Relaxed surfaces of HfZr5N3 (Cmmm)

Miller indices refer to the conventional cell with roughly a = 7.7 Å, b = 22.9 Å, c = 3.3 Å. A slab's termination, or an adsorbate's site, needn't be the most stable one. Unless it was free, the lattice is the bulk crystal's, which may come from another functional.

A (010) slab (2 Hf, 6 N and 10 Zr atoms), relaxed in RPBE with the first 11 atoms held:
18
Lattice="3.3163 0 0 0 7.7141 0 0 0 25.8219" pbc="T T F"
Hf 0 0 6.415
N 1.658 0 7.812
Zr 1.658 2.32 7.802
N 0 3.857 7.766
Zr 1.658 5.394 7.802
Zr 0 0 9.386
Zr 0 3.857 10.108
N 0 0 11.657
Zr 1.658 1.573 11.67
N 1.658 3.857 11.702
Zr 1.658 6.141 11.67
Hf 0 3.857 13.218
Zr 0 0 13.935
N 1.658 0 15.492
Zr 1.658 2.318 15.502
N 0 3.857 15.536
Zr 1.658 5.397 15.502
Zr 0 0 16.916

A (010) slab with CO added as an adsorbate (1 C, 4 Hf, 12 N, 1 O and 20 Zr atoms), relaxed in RPBE with the first 22 atoms held:
38
Lattice="6.6325 0 0 0 7.7141 0 0 0 25.8219" pbc="T T F"
Hf 0 0 6.415
Hf 3.316 0 6.415
N 1.658 0 7.812
N 4.974 0 7.812
Zr 1.658 2.32 7.802
Zr 4.974 2.32 7.802
N 0 3.857 7.766
N 3.316 3.857 7.766
Zr 1.658 5.394 7.802
Zr 4.974 5.394 7.802
Zr 0 0 9.386
Zr 3.316 0 9.386
Zr 0 3.857 10.108
Zr 3.316 3.857 10.108
N 0 0 11.657
N 3.316 0 11.657
Zr 1.658 1.573 11.67
Zr 4.974 1.573 11.67
N 1.658 3.857 11.702
N 4.974 3.857 11.702
Zr 1.658 6.141 11.67
Zr 4.974 6.141 11.67
Hf 0.003 3.852 13.216
Hf 3.314 3.852 13.216
Zr 3.338 0.024 13.949
Zr 6.612 0.024 13.949
N 1.658 7.668 15.432
N 4.975 0.016 15.546
Zr 4.975 2.345 15.477
N 3.348 3.891 15.505
N 6.601 3.892 15.505
Zr 1.658 5.383 15.466
Zr 4.975 5.423 15.471
Zr 1.658 2.294 15.622
Zr 0.081 0.021 16.994
Zr 3.236 0.021 16.995
C 1.659 1.652 17.667
O 1.659 0.616 18.526

A (010) slab with CO added as an adsorbate (1 C, 4 Hf, 12 N, 1 O and 20 Zr atoms), relaxed in RPBE with the first 22 atoms held:
38
Lattice="6.6325 0 0 0 7.7141 0 0 0 25.8219" pbc="T T F"
Zr 0 0 6.398
Zr 3.316 0 6.398
N 1.658 0 7.825
N 4.974 0 7.825
Zr 1.658 2.318 7.808
Zr 4.974 2.318 7.808
N 0 3.857 7.768
N 3.316 3.857 7.768
Zr 1.658 5.396 7.808
Zr 4.974 5.396 7.808
Zr 0 0 9.382
Zr 3.316 0 9.382
Hf 0 3.857 10.081
Hf 3.316 3.857 10.081
N 1.658 3.857 11.62
N 4.974 3.857 11.62
N 0 0 11.665
N 3.316 0 11.665
Zr 1.658 1.573 11.652
Zr 4.974 1.573 11.652
Zr 1.658 6.141 11.652
Zr 4.974 6.141 11.652
Zr 3.317 3.857 13.205
Zr 6.632 3.857 13.207
Zr 0.009 -0.001 13.945
Zr 3.315 7.713 13.939
N 1.672 7.713 15.425
Zr 1.662 2.328 15.509
Zr 4.979 2.318 15.499
Zr 1.661 5.385 15.51
Zr 4.979 5.395 15.499
N 4.956 7.713 15.522
N 0.01 3.856 15.559
N 3.323 3.856 15.555
Hf 0.113 -0.001 16.955
Hf 3.255 0.001 16.979
C 1.575 0.004 18.508
O 2.671 0.007 19.116

A (010) slab with CO added as an adsorbate (1 C, 4 Hf, 12 N, 1 O and 20 Zr atoms), relaxed in RPBE with the first 22 atoms held:
38
Lattice="6.6325 0 0 0 7.7141 0 0 0 25.8219" pbc="T T F"
Zr 0 0 6.398
Zr 3.316 0 6.398
N 1.658 0 7.825
N 4.974 0 7.825
Zr 1.658 2.318 7.808
Zr 4.974 2.318 7.808
N 0 3.857 7.768
N 3.316 3.857 7.768
Zr 1.658 5.396 7.808
Zr 4.974 5.396 7.808
Zr 0 0 9.382
Zr 3.316 0 9.382
Hf 0 3.857 10.081
Hf 3.316 3.857 10.081
N 1.658 3.857 11.62
N 4.974 3.857 11.62
N 0 0 11.665
N 3.316 0 11.665
Zr 1.658 1.573 11.652
Zr 4.974 1.573 11.652
Zr 1.658 6.141 11.652
Zr 4.974 6.141 11.652
Zr 3.315 3.85 13.198
Zr 0.001 3.85 13.198
Zr 3.336 0.017 13.942
Zr 6.612 0.017 13.942
N 1.658 7.653 15.441
Zr 4.975 2.34 15.475
N 3.344 3.878 15.511
N 6.605 3.879 15.511
Zr 1.658 5.374 15.483
Zr 4.974 5.415 15.49
N 4.974 0.009 15.562
Zr 1.658 2.283 15.635
Hf 0.065 0.007 16.978
Hf 3.25 0.007 16.979
C 1.658 1.595 17.652
O 1.658 0.501 18.476

A (110) slab (4 Hf, 12 N and 20 Zr atoms), relaxed in RPBE with the first 16 atoms held:
36
Lattice="3.3163 0 0 0 12.1457 0 0 0 28.9109" pbc="T T F"
N 1.658 1.225 11.157
Zr 1.658 5.36 11.431
Zr 0 11.884 11.655
N 0 9.723 12.379
Zr 0 7.566 13.101
Zr 1.658 1.95 13.322
N 1.658 6.055 13.607
Zr 1.658 10.234 13.867
Hf 0 4.596 14.096
N 0 2.45 14.815
Hf 0 0.304 15.533
Zr 1.658 6.811 15.763
N 1.658 10.99 16.022
Zr 1.658 2.95 16.308
Zr 0 9.479 16.528
N 0 7.322 17.251
N 0 12.057 8.035
Hf 0 10.046 8.442
Zr 1.658 4.293 8.599
N 1.658 8.643 8.563
Zr 1.658 0.819 8.867
Zr 0 7.048 9.124
N 0 4.879 9.915
Zr 0 2.76 10.793
Zr 1.658 9.153 10.92
Zr 0 5.172 18.101
Zr 1.658 11.561 18.263
N 1.658 3.66 18.474
Zr 1.658 7.899 18.702
Zr 0 2.099 18.896
N 0 12.087 19.764
Zr 0 9.893 20.582
Zr 1.658 4.039 20.657
Zr 1.658 0.509 21.081
Hf 0 6.839 21.119
N 1.658 8.253 21.05

A (110) slab (4 Hf, 12 N and 20 Zr atoms), relaxed in RPBE with the first 18 atoms held:
36
Lattice="3.3163 0 0 0 12.1457 0 0 0 28.9109" pbc="T T F"
N 0 12.057 6.785
Hf 0 10.046 7.192
Zr 1.658 4.293 7.349
N 1.658 8.643 7.313
Zr 1.658 0.819 7.617
Zr 0 7.048 7.874
N 0 4.879 8.665
Zr 0 2.76 9.543
Zr 1.658 9.153 9.67
N 1.658 1.225 9.907
Zr 1.658 5.36 10.181
Zr 0 11.884 10.405
N 0 9.723 11.129
Zr 0 7.566 11.851
Zr 1.658 1.95 12.072
N 1.658 6.055 12.357
Zr 1.658 10.234 12.617
Hf 0 4.596 12.846
N 0 2.454 13.579
Hf 0 0.303 14.357
Zr 1.658 6.735 14.545
N 1.658 10.992 14.783
Zr 1.658 3.012 15.054
Zr 0 9.432 15.196
N 0 7.297 15.987
Zr 0 5.157 16.901
Zr 1.658 11.484 17.035
N 1.658 3.627 17.244
Zr 1.658 7.908 17.438
Zr 0 2.051 17.62
N 0 12.042 18.523
Zr 1.658 3.978 19.425
Zr 0 9.859 19.364
Zr 1.658 0.484 19.832
N 1.658 8.207 19.806
Hf 0 6.798 19.855

A (110) slab (4 Hf, 12 N and 20 Zr atoms), relaxed in RPBE with the first 18 atoms held:
36
Lattice="3.3163 0 0 0 12.1457 0 0 0 28.9109" pbc="T T F"
Hf 0 6.839 6.542
Zr 1.658 0.509 6.58
N 1.658 8.253 6.61
Zr 1.658 4.039 7.004
Zr 0 9.893 7.079
N 0 12.087 7.897
Zr 0 2.099 8.765
Zr 1.658 7.899 8.959
N 1.658 3.66 9.187
Zr 1.658 11.561 9.398
Zr 0 5.172 9.56
N 0 7.322 10.41
Zr 0 9.479 11.133
Zr 1.658 2.95 11.353
N 1.658 10.99 11.639
Zr 1.658 6.811 11.898
Hf 0 0.304 12.127
N 0 2.45 12.846
Hf 0 4.597 13.652
Zr 1.658 10.321 13.831
N 1.658 6.068 14.059
Zr 1.658 1.875 14.329
Zr 0 7.633 14.465
N 0 9.761 15.277
Zr 0 11.908 16.159
Zr 1.658 5.597 16.301
N 1.658 1.317 16.59
Zr 1.658 9.145 16.728
Zr 0 2.905 16.827
N 0 5.023 17.781
Zr 0 7.163 18.64
Zr 1.658 1.038 18.844
Zr 1.658 4.403 19.084
N 1.658 8.793 19.138
Hf 0 10.181 19.187
N 0 0.056 19.58

A (110) slab with CO added as an adsorbate (1 C, 8 Hf, 24 N, 1 O and 40 Zr atoms), relaxed in RPBE with the first 36 atoms held:
74
Lattice="6.6325 0 0 0 12.1457 0 0 0 28.9109" pbc="T T F"
N 0 12.057 6.785
N 3.316 12.057 6.785
Hf 0 10.046 7.192
Hf 3.316 10.046 7.192
Zr 1.658 4.293 7.349
Zr 4.974 4.293 7.349
N 1.658 8.643 7.313
N 4.974 8.643 7.313
Zr 1.658 0.819 7.617
Zr 4.974 0.819 7.617
Zr 0 7.048 7.874
Zr 3.316 7.048 7.874
N 0 4.879 8.665
N 3.316 4.879 8.665
Zr 0 2.76 9.543
Zr 3.316 2.76 9.543
Zr 1.658 9.153 9.67
Zr 4.974 9.153 9.67
N 1.658 1.225 9.907
N 4.974 1.225 9.907
Zr 1.658 5.36 10.181
Zr 4.974 5.36 10.181
Zr 0 11.884 10.405
Zr 3.316 11.884 10.405
N 0 9.723 11.129
N 3.316 9.723 11.129
Zr 0 7.566 11.851
Zr 3.316 7.566 11.851
Zr 1.658 1.95 12.072
Zr 4.974 1.95 12.072
N 1.658 6.055 12.357
N 4.974 6.055 12.357
Zr 1.658 10.234 12.617
Zr 4.974 10.234 12.617
Hf 0 4.596 12.846
Hf 3.316 4.596 12.846
N 0.001 2.456 13.585
N 3.318 2.458 13.584
Hf 3.316 0.308 14.365
Hf 6.63 0.304 14.368
Zr 1.661 6.717 14.559
Zr 4.972 6.718 14.556
N 1.659 10.988 14.774
N 4.972 10.986 14.771
Zr 1.66 3.019 15.056
Zr 4.978 3.022 15.058
Zr 3.315 9.427 15.184
Zr 6.632 9.424 15.185
N 3.316 7.288 15.993
N 6.631 7.292 15.98
Zr 0.012 5.155 16.92
Zr 3.315 5.156 16.951
Zr 1.656 11.462 17.027
Zr 4.967 11.452 17.021
N 1.667 3.602 17.278
N 4.979 3.606 17.268
Zr 1.657 7.929 17.434
Zr 4.971 7.924 17.433
Zr 0.011 2.026 17.592
Zr 3.319 2.034 17.607
N 6.628 11.959 18.474
N 3.305 12.024 18.559
Zr 6.616 9.845 19.378
Zr 3.311 9.865 19.363
Zr 1.593 3.89 19.539
Zr 5.061 3.917 19.472
Zr 5.041 0.534 19.82
Hf 6.627 6.79 19.819
N 1.648 8.216 19.81
N 4.969 8.216 19.814
Zr 1.575 0.614 19.851
Hf 3.311 6.836 19.872
C 6.541 2.325 20.153
O 1.158 2.361 20.977

A (110) slab with CO added as an adsorbate (1 C, 8 Hf, 24 N, 1 O and 40 Zr atoms), relaxed in RPBE with the first 36 atoms held:
74
Lattice="6.6325 0 0 0 12.1457 0 0 0 28.9109" pbc="T T F"
Hf 0 6.839 6.542
Hf 3.316 6.839 6.542
Zr 1.658 0.509 6.58
Zr 4.974 0.509 6.58
N 1.658 8.253 6.61
N 4.974 8.253 6.61
Zr 1.658 4.039 7.004
Zr 4.974 4.039 7.004
Zr 0 9.893 7.079
Zr 3.316 9.893 7.079
N 0 12.087 7.897
N 3.316 12.087 7.897
Zr 0 2.099 8.765
Zr 3.316 2.099 8.765
Zr 1.658 7.899 8.959
Zr 4.974 7.899 8.959
N 1.658 3.66 9.187
N 4.974 3.66 9.187
Zr 1.658 11.561 9.398
Zr 4.974 11.561 9.398
Zr 0 5.172 9.56
Zr 3.316 5.172 9.56
N 0 7.322 10.41
N 3.316 7.322 10.41
Zr 0 9.479 11.133
Zr 3.316 9.479 11.133
Zr 1.658 2.95 11.353
Zr 4.974 2.95 11.353
N 1.658 10.99 11.639
N 4.974 10.99 11.639
Zr 1.658 6.811 11.898
Zr 4.974 6.811 11.898
Hf 0 0.304 12.127
Hf 3.316 0.304 12.127
N 0 2.45 12.846
N 3.316 2.45 12.846
Hf 3.315 4.593 13.654
Hf 6.628 4.59 13.662
Zr 1.645 10.376 13.864
Zr 4.988 10.374 13.861
N 1.655 6.081 14.042
N 4.974 6.083 14.041
Zr 1.653 1.857 14.342
Zr 4.986 1.855 14.342
Zr 6.631 7.649 14.428
Zr 3.313 7.653 14.424
N 3.316 9.778 15.28
N 6.631 9.785 15.298
Zr 3.318 11.927 16.225
Zr 1.659 5.646 16.281
Zr 4.957 5.658 16.278
Zr 0.011 11.901 16.424
N 1.666 1.34 16.641
N 4.986 1.342 16.627
Zr 1.656 9.104 16.7
Zr 4.969 9.105 16.697
Zr 0.01 2.988 16.836
Zr 3.318 2.978 16.825
N 6.622 5.148 17.711
N 3.299 5.098 17.786
Zr 6.613 7.164 18.637
Zr 3.31 7.187 18.654
Zr 4.993 1.195 18.839
N 0.013 12.042 18.797
Zr 1.64 1.199 18.914
Zr 1.593 4.395 19.115
Zr 5.019 4.45 19.076
N 1.675 8.769 19.126
N 4.936 8.769 19.133
Hf 3.311 10.208 19.138
Hf 6.627 10.082 19.183
N 3.335 0.073 19.513
C 6.548 2.797 19.48
O 1.13 2.707 20.344

A (100) slab (6 Hf, 18 N and 30 Zr atoms), relaxed in RPBE:
54
Lattice="3.3163 0 0 0 23.0339 0 0 0 25.8627" pbc="T T F"
Zr 1.658 0 7.673
Zr 1.658 7.668 7.661
Zr 1.658 15.366 7.661
N 1.658 3.793 9.004
N 1.658 11.517 9.021
N 1.658 19.241 9.004
N 0 0 9.115
Hf 0 2.294 9.075
Zr 0 5.358 9.051
N 0 7.668 9.095
Zr 0 9.982 9.068
Zr 0 13.052 9.068
N 0 15.366 9.095
Zr 0 17.676 9.051
Hf 0 20.74 9.075
Zr 1.658 7.676 10.646
Zr 1.658 15.358 10.646
Zr 1.658 0 10.656
Zr 1.658 3.84 11.371
Zr 1.658 11.517 11.371
Zr 1.658 19.194 11.371
N 1.658 0 12.931
Zr 0 1.574 12.931
N 0 3.848 12.931
Zr 0 6.12 12.931
N 1.658 7.715 12.931
Hf 0 9.252 12.931
N 0 11.517 12.931
Hf 0 13.782 12.931
N 1.658 15.319 12.931
Zr 0 16.914 12.931
N 0 19.186 12.931
Zr 0 21.46 12.931
Zr 1.658 3.84 14.492
Zr 1.658 11.517 14.492
Zr 1.658 19.194 14.492
Zr 1.658 0 15.207
Zr 1.658 7.676 15.217
Zr 1.658 15.358 15.217
N 0 0 16.748
Hf 0 2.294 16.788
Zr 0 5.358 16.811
N 0 7.668 16.768
Zr 0 9.982 16.794
N 1.658 11.517 16.842
Zr 0 13.052 16.794
N 0 15.366 16.768
Zr 0 17.676 16.811
Hf 0 20.74 16.788
N 1.658 3.793 16.858
N 1.658 19.241 16.858
Zr 1.658 0 18.189
Zr 1.658 7.668 18.201
Zr 1.658 15.366 18.201

A (100) slab with CO added as an adsorbate (1 C, 12 Hf, 36 N, 1 O and 60 Zr atoms), relaxed in RPBE with the first 66 atoms held:
110
Lattice="6.6325 0 0 0 23.0339 0 0 0 25.8627" pbc="T T F"
Zr 1.658 0 6.423
Zr 4.974 0 6.423
Zr 1.658 7.668 6.411
Zr 4.974 7.668 6.411
Zr 1.658 15.366 6.411
Zr 4.974 15.366 6.411
Hf 0 2.294 7.825
Hf 3.316 2.294 7.825
N 1.658 3.793 7.754
N 4.974 3.793 7.754
Zr 0 5.358 7.801
Zr 3.316 5.358 7.801
N 0 7.668 7.845
N 3.316 7.668 7.845
Zr 0 9.982 7.818
Zr 3.316 9.982 7.818
N 1.658 11.517 7.771
N 4.974 11.517 7.771
Zr 0 13.052 7.818
Zr 3.316 13.052 7.818
N 0 15.366 7.845
N 3.316 15.366 7.845
Zr 0 17.676 7.801
Zr 3.316 17.676 7.801
N 1.658 19.241 7.754
N 4.974 19.241 7.754
Hf 0 20.74 7.825
Hf 3.316 20.74 7.825
N 0 0 7.865
N 3.316 0 7.865
Zr 1.658 0 9.406
Zr 4.974 0 9.406
Zr 1.658 7.676 9.396
Zr 4.974 7.676 9.396
Zr 1.658 15.358 9.396
Zr 4.974 15.358 9.396
Zr 1.658 3.84 10.121
Zr 4.974 3.84 10.121
Zr 1.658 11.517 10.121
Zr 4.974 11.517 10.121
Zr 1.658 19.194 10.121
Zr 4.974 19.194 10.121
N 1.658 0 11.681
N 4.974 0 11.681
Zr 0 1.574 11.681
Zr 3.316 1.574 11.681
N 0 3.848 11.681
N 3.316 3.848 11.681
Zr 0 6.12 11.681
Zr 3.316 6.12 11.681
N 1.658 7.715 11.681
N 4.974 7.715 11.681
Hf 0 9.252 11.681
Hf 3.316 9.252 11.681
N 0 11.517 11.681
N 3.316 11.517 11.681
Hf 0 13.782 11.681
Hf 3.316 13.782 11.681
N 1.658 15.319 11.681
N 4.974 15.319 11.681
Zr 0 16.914 11.681
Zr 3.316 16.914 11.681
N 0 19.186 11.681
N 3.316 19.186 11.681
Zr 0 21.46 11.681
Zr 3.316 21.46 11.681
Zr 1.655 3.837 13.237
Zr 4.978 3.837 13.237
Zr 1.658 11.514 13.237
Zr 4.974 11.514 13.237
Zr 1.658 19.192 13.243
Zr 4.975 19.192 13.243
Zr 1.676 0.003 13.965
Zr 4.957 0.002 13.965
Zr 1.658 7.683 13.963
Zr 4.974 7.683 13.963
Zr 1.658 15.364 13.964
Zr 4.974 15.364 13.964
N 0 22.979 15.442
Hf 3.317 2.292 15.485
N 0 7.663 15.511
N 3.316 7.674 15.519
Zr 0 9.98 15.545
Zr 3.316 9.985 15.548
Zr 0 13.057 15.534
Zr 3.316 13.059 15.533
N 0 15.371 15.516
N 3.316 15.373 15.519
Hf 0 20.732 15.489
Hf 3.316 20.751 15.515
N 3.317 23.023 15.536
Hf -0.001 2.255 15.629
N 1.693 3.813 15.56
N 4.939 3.814 15.56
Zr 0.001 5.344 15.576
Zr 3.316 5.362 15.556
N 1.658 11.516 15.588
N 4.974 11.516 15.588
Zr 0 17.68 15.565
Zr 3.316 17.685 15.567
N 1.661 19.248 15.617
N 4.971 19.248 15.617
Zr 1.655 7.662 16.944
Zr 4.978 7.661 16.944
Zr 1.657 15.364 16.947
Zr 4.975 15.364 16.947
Zr 1.588 0.026 17.019
Zr 5.045 0.025 17.019
C 6.631 1.651 17.663
O 0 0.624 18.536

A (100) slab with CO added as an adsorbate (1 C, 12 Hf, 36 N, 1 O and 60 Zr atoms), relaxed in RPBE with the first 66 atoms held:
110
Lattice="6.6325 0 0 0 23.0339 0 0 0 25.8627" pbc="T T F"
Zr 1.658 0 6.423
Zr 4.974 0 6.423
Zr 1.658 7.668 6.411
Zr 4.974 7.668 6.411
Zr 1.658 15.366 6.411
Zr 4.974 15.366 6.411
Hf 0 2.294 7.825
Hf 3.316 2.294 7.825
N 1.658 3.793 7.754
N 4.974 3.793 7.754
Zr 0 5.358 7.801
Zr 3.316 5.358 7.801
N 0 7.668 7.845
N 3.316 7.668 7.845
Zr 0 9.982 7.818
Zr 3.316 9.982 7.818
N 1.658 11.517 7.771
N 4.974 11.517 7.771
Zr 0 13.052 7.818
Zr 3.316 13.052 7.818
N 0 15.366 7.845
N 3.316 15.366 7.845
Zr 0 17.676 7.801
Zr 3.316 17.676 7.801
N 1.658 19.241 7.754
N 4.974 19.241 7.754
Hf 0 20.74 7.825
Hf 3.316 20.74 7.825
N 0 0 7.865
N 3.316 0 7.865
Zr 1.658 0 9.406
Zr 4.974 0 9.406
Zr 1.658 7.676 9.396
Zr 4.974 7.676 9.396
Zr 1.658 15.358 9.396
Zr 4.974 15.358 9.396
Zr 1.658 3.84 10.121
Zr 4.974 3.84 10.121
Zr 1.658 11.517 10.121
Zr 4.974 11.517 10.121
Zr 1.658 19.194 10.121
Zr 4.974 19.194 10.121
N 1.658 0 11.681
N 4.974 0 11.681
Zr 0 1.574 11.681
Zr 3.316 1.574 11.681
N 0 3.848 11.681
N 3.316 3.848 11.681
Zr 0 6.12 11.681
Zr 3.316 6.12 11.681
N 1.658 7.715 11.681
N 4.974 7.715 11.681
Hf 0 9.252 11.681
Hf 3.316 9.252 11.681
N 0 11.517 11.681
N 3.316 11.517 11.681
Hf 0 13.782 11.681
Hf 3.316 13.782 11.681
N 1.658 15.319 11.681
N 4.974 15.319 11.681
Zr 0 16.914 11.681
Zr 3.316 16.914 11.681
N 0 19.186 11.681
N 3.316 19.186 11.681
Zr 0 21.46 11.681
Zr 3.316 21.46 11.681
Zr 1.658 3.842 13.236
Zr 4.975 3.842 13.236
Zr 1.657 11.518 13.241
Zr 4.975 11.518 13.241
Zr 1.658 19.196 13.238
Zr 4.974 19.196 13.238
Zr 1.678 7.671 13.978
Zr 4.955 7.671 13.978
Zr 1.658 15.359 13.963
Zr 4.975 15.359 13.963
Zr 1.658 23.027 13.952
Zr 4.975 23.027 13.952
N 0 0.005 15.492
Hf 3.316 2.288 15.531
Zr 3.316 5.36 15.519
N 0 7.726 15.458
Zr 0 9.993 15.495
Zr 3.316 9.975 15.524
Zr 3.316 13.048 15.545
Zr 0 13.051 15.543
N 0 15.365 15.516
N 3.316 15.365 15.517
Hf 0 20.743 15.538
Hf 3.316 20.738 15.542
N 3.316 23.028 15.498
Hf 0 2.306 15.551
N 1.687 3.775 15.563
N 4.946 3.775 15.563
N 3.316 7.677 15.562
N 1.661 11.519 15.598
N 4.971 11.518 15.599
Zr 0 17.673 15.556
Zr 3.316 17.671 15.554
N 1.658 19.243 15.605
N 4.975 19.243 15.605
Zr 0 5.402 15.673
Zr 1.655 0.007 16.931
Zr 4.977 0.007 16.931
Zr 1.658 15.368 16.947
Zr 4.975 15.368 16.947
Zr 1.586 7.656 17.031
Zr 5.046 7.657 17.031
C 0.001 6.043 17.71
O 0.001 7.087 18.563

A (100) slab with CO added as an adsorbate (1 C, 12 Hf, 36 N, 1 O and 60 Zr atoms), relaxed in RPBE with the first 66 atoms held:
110
Lattice="6.6325 0 0 0 23.0339 0 0 0 25.8627" pbc="T T F"
Zr 1.658 0 6.423
Zr 4.974 0 6.423
Zr 1.658 7.668 6.411
Zr 4.974 7.668 6.411
Zr 1.658 15.366 6.411
Zr 4.974 15.366 6.411
Hf 0 2.294 7.825
Hf 3.316 2.294 7.825
N 1.658 3.793 7.754
N 4.974 3.793 7.754
Zr 0 5.358 7.801
Zr 3.316 5.358 7.801
N 0 7.668 7.845
N 3.316 7.668 7.845
Zr 0 9.982 7.818
Zr 3.316 9.982 7.818
N 1.658 11.517 7.771
N 4.974 11.517 7.771
Zr 0 13.052 7.818
Zr 3.316 13.052 7.818
N 0 15.366 7.845
N 3.316 15.366 7.845
Zr 0 17.676 7.801
Zr 3.316 17.676 7.801
N 1.658 19.241 7.754
N 4.974 19.241 7.754
Hf 0 20.74 7.825
Hf 3.316 20.74 7.825
N 0 0 7.865
N 3.316 0 7.865
Zr 1.658 0 9.406
Zr 4.974 0 9.406
Zr 1.658 7.676 9.396
Zr 4.974 7.676 9.396
Zr 1.658 15.358 9.396
Zr 4.974 15.358 9.396
Zr 1.658 3.84 10.121
Zr 4.974 3.84 10.121
Zr 1.658 11.517 10.121
Zr 4.974 11.517 10.121
Zr 1.658 19.194 10.121
Zr 4.974 19.194 10.121
N 1.658 0 11.681
N 4.974 0 11.681
Zr 0 1.574 11.681
Zr 3.316 1.574 11.681
N 0 3.848 11.681
N 3.316 3.848 11.681
Zr 0 6.12 11.681
Zr 3.316 6.12 11.681
N 1.658 7.715 11.681
N 4.974 7.715 11.681
Hf 0 9.252 11.681
Hf 3.316 9.252 11.681
N 0 11.517 11.681
N 3.316 11.517 11.681
Hf 0 13.782 11.681
Hf 3.316 13.782 11.681
N 1.658 15.319 11.681
N 4.974 15.319 11.681
Zr 0 16.914 11.681
Zr 3.316 16.914 11.681
N 0 19.186 11.681
N 3.316 19.186 11.681
Zr 0 21.46 11.681
Zr 3.316 21.46 11.681
Zr 1.659 3.845 13.243
Zr 4.973 3.847 13.245
Zr 1.658 11.514 13.241
Zr 4.974 11.514 13.242
Zr 1.658 19.193 13.238
Zr 4.975 19.193 13.237
Zr 1.66 -0.001 13.954
Zr 4.976 -0.001 13.953
Zr 1.65 7.673 13.968
Zr 4.983 7.673 13.974
Zr 1.659 15.36 13.964
Zr 4.976 15.36 13.964
N 0.002 0 15.497
N 3.318 0.004 15.5
Hf 0.004 2.294 15.535
Hf 3.319 2.304 15.539
Zr 0 5.351 15.549
Zr 3.316 5.377 15.546
N 0.011 7.667 15.463
N 3.296 7.666 15.526
Zr 3.32 9.964 15.515
Zr 6.632 9.987 15.523
Zr 0.003 13.049 15.546
Zr 3.319 13.041 15.547
N 0.001 15.364 15.516
N 3.318 15.359 15.518
Hf 0 20.742 15.531
Hf 3.319 20.743 15.532
N 1.661 3.794 15.611
N 4.981 3.795 15.613
N 1.662 11.513 15.593
N 4.978 11.512 15.594
Zr 0.001 17.673 15.56
Zr 3.317 17.672 15.56
N 1.66 19.24 15.604
N 4.975 19.239 15.604
Zr 1.658 0 16.935
Zr 4.978 -0.001 16.935
Zr 1.658 15.362 16.947
Zr 4.978 15.363 16.947
Zr 1.587 7.671 17.036
Zr 5.093 7.671 17.022
C 6.552 7.704 18.614
O 1.008 7.709 19.22

A (110) slab (8 Hf, 24 N and 40 Zr atoms), relaxed in r2SCAN with the first 26 atoms held:
72
Lattice="3.2939 0 0 0 24.0867 0 0 0 29.5277" pbc="T T F"
N 0 9.646 12.345
N 0 21.689 12.345
Zr 0 7.504 13.064
Zr 0 19.548 13.064
Zr 1.647 1.94 13.283
Zr 1.647 13.984 13.283
N 1.647 6.001 13.568
N 1.647 18.044 13.568
Zr 1.647 10.156 13.821
Zr 1.647 22.199 13.821
Hf 0 4.567 14.049
Hf 0 16.611 14.049
N 0 2.437 14.764
N 0 14.481 14.764
Hf 0 0.307 15.479
Hf 0 12.35 15.479
Zr 1.647 6.762 15.706
Zr 1.647 18.805 15.706
N 1.647 10.917 15.959
N 1.647 22.96 15.959
Zr 1.647 2.934 16.245
Zr 1.647 14.977 16.245
Zr 0 9.413 16.464
Zr 0 21.457 16.464
N 0 7.272 17.183
N 0 19.315 17.183
N 0 24.078 8.076
Hf 0 10.137 8.502
Zr 1.647 16.382 8.542
N 1.647 20.721 8.54
Hf 0 22.081 8.461
Zr 1.647 4.354 8.56
N 1.647 8.75 8.572
Zr 1.647 0.96 8.811
Zr 0 7.12 9.032
Zr 1.647 12.903 8.955
Zr 0 19.079 9.041
N 0 4.953 9.846
N 0 16.934 9.858
Zr 0 14.813 10.716
Zr 0 2.84 10.775
Zr 1.647 9.072 10.902
Zr 1.647 21.115 10.901
N 1.647 1.27 11.052
N 1.647 13.266 11.132
Zr 1.647 5.476 11.347
Zr 1.647 17.468 11.354
Zr 0 11.777 11.499
Zr 0 23.837 11.527
Zr 0 5.141 18.029
Zr 0 17.167 18
Zr 1.647 11.442 18.18
Zr 1.647 23.537 18.174
N 1.647 3.651 18.396
N 1.647 15.647 18.476
Zr 1.647 7.845 18.626
Zr 1.647 19.89 18.627
Zr 0 2.105 18.812
Zr 0 14.078 18.752
N 0 11.965 19.682
N 0 24.07 19.67
Zr 0 9.798 20.495
Zr 0 21.925 20.487
Zr 1.647 4.015 20.572
Zr 1.647 15.958 20.717
Zr 1.647 0.536 20.986
Hf 0 6.78 21.026
N 1.647 8.168 20.956
Zr 1.647 12.564 20.967
N 1.647 20.284 20.988
Hf 0 18.924 21.066
N 0 16.926 21.452

A (110) slab (4 Hf, 12 N and 20 Zr atoms), relaxed in r2SCAN with the first 12 atoms held:
36
Lattice="3.2939 0 0 0 12.0433 0 0 0 28.808" pbc="T T F"
Hf 0 0.307 12.34
Zr 1.647 6.762 12.568
N 1.647 10.917 12.821
Zr 1.647 2.934 13.106
Zr 0 9.413 13.326
N 0 7.272 14.044
Zr 0 5.127 14.764
Zr 1.647 11.599 14.986
N 1.647 3.656 15.257
Zr 1.647 7.756 15.529
Zr 0 2.185 15.751
N 0 0.04 16.471
Zr 0 2.914 7.763
Zr 1.647 9.187 7.828
N 1.647 1.476 7.896
Zr 1.647 5.68 8.258
Zr 0 11.927 8.336
N 0 9.736 9.133
Zr 0 7.594 9.99
Zr 1.647 1.879 10.189
N 1.647 6.016 10.434
Zr 1.647 10.273 10.627
Hf 0 4.561 10.795
N 0 2.44 11.642
Zr 0 9.943 17.278
Zr 1.647 4.26 17.442
N 1.647 8.41 17.766
Zr 1.647 0.626 17.916
Hf 0 6.884 18.038
N 0 4.797 18.921
Hf 0 2.666 19.719
Zr 1.647 8.748 20.008
N 1.647 1.164 20.24
Zr 1.647 5.374 20.236
Zr 0 11.744 20.409
N 0 9.722 20.739

A (010) slab (2 Hf, 6 N and 10 Zr atoms), relaxed in r2SCAN with the first 6 atoms held:
18
Lattice="3.2939 0 0 0 7.6618 0 0 0 25.7227" pbc="T T F"
Zr 0 3.831 11.326
N 0 0 12.857
Zr 1.647 1.562 12.871
N 1.647 3.831 12.912
Zr 1.647 6.1 12.871
Hf 0 3.831 14.424
Hf 0 0 7.671
N 1.647 0 9.03
Zr 1.647 2.304 9.026
N 0 3.831 9.012
Zr 1.647 5.358 9.026
Zr 0 0 10.608
Zr 0 0 15.121
N 1.647 0 16.676
Zr 1.647 2.301 16.691
N 0 3.831 16.701
Zr 1.647 5.361 16.691
Zr 0 0 18.081
